Crystal record: Pd5AuSb (P4/mmm)

This crystal was modelled from Pd5AuAs (P4/mmm; itself a constructed crystal) by replacing As by Sb.

The geometry is from r2SCAN (VASP, 450 eV cutoff) under symmetry constraints. Single-point runs followed with the hybrid HSE06 (VASP). Values from PBEsol (VASP) and the machine-learned potential PET-MAD-S 1.6 follow a separate relaxation.

Computing times, on virtual CPUs of a shared Intel Xeon server
Method | k-points | One run
r2SCAN (VASP) | 9×9×5 | not given
PBEsol (VASP) | 9×9×5 | not given
MS-PBEl (VASP) | 9×9×5 | not given
SCAN (VASP) | 9×9×5 | not given
HSE06 (VASP) | 10×10×6 | not given
PET-MAD-S 1.6 | n/a | under 1 s on 1 CPU
PBEsol+DMFT (w2dynamics) | 10×10×6 | 20 min on 8 CPUs
One run is the wall time to compute the 7-atom cell from scratch, at fixed geometry with those k-points, plus any analysis of its bands, orbitals and charges, which differs between methods. HSE06 (VASP) takes its exact exchange from every second k-point along each axis. DMFT's k-points and times are for primitive cells, which can have fewer atoms, and one run covers its bands and all the iterations of its loop.

HSE06 tends to make a metal's bands too wide and its moments too large, so a GGA is often nearer to measurement. The density of states is a broadened average over interpolated bands, and can be 20% or more from the value at the Fermi level itself.

data_Pd5AuSb
_symmetry_space_group_name_H-M 'P4/mmm'
_symmetry_Int_Tables_number 123
_cell_length_a 4.027
_cell_length_b 4.027
_cell_length_c 7.372
_cell_angle_alpha 90
_cell_angle_beta 90
_cell_angle_gamma 90
loop_
_atom_site_label
_atom_site_fract_x
_atom_site_fract_y
_atom_site_fract_z
Sb1 0 0 0.5
Pd1 0 0 0
Pd2 0 0.5 0.2703
Au1 0.5 0.5 0

Property | Method and value
Formation energy (eV/atom) | r2SCAN gives −0.260, PBEsol gives −0.235, PET-MAD-S 1.6 gives −0.254
Volume per atom (Å³) | r2SCAN gives 17.08, PBEsol gives 16.62, PET-MAD-S 1.6 gives 17.07
Bulk modulus (GPa) | r2SCAN gives 156, PBEsol gives 169, PET-MAD-S 1.6 gives 144
Density of states at E_F (states/eV per atom) | r2SCAN gives 0.48, HSE06 gives 0.33, PBEsol gives 0.52
Shear modulus (GPa) | r2SCAN gives 41, PBEsol gives 45, PET-MAD-S 1.6 gives 46
Debye temperature from elasticity (K) | r2SCAN gives 242, PBEsol gives 254, PET-MAD-S 1.6 gives 256

It has no band gap in r2SCAN, and the states at the Fermi level are mainly Pd d. It has none in HSE06 either. Dynamical mean-field theory (PBEsol+DMFT in w2dynamics; U = 5.1 eV and J = 0.7 eV on Pd d; a static U of 2 eV on Sb p) describes the paramagnet at 600 K. Such results depend on U and J, and some true Mott insulators stay metals. The paramagnet is a Fermi liquid. It has a mass enhancement of 1.0 and no large unscreened d moment.

At 0 K, PBEsol finds no imaginary vibration at the zone centre.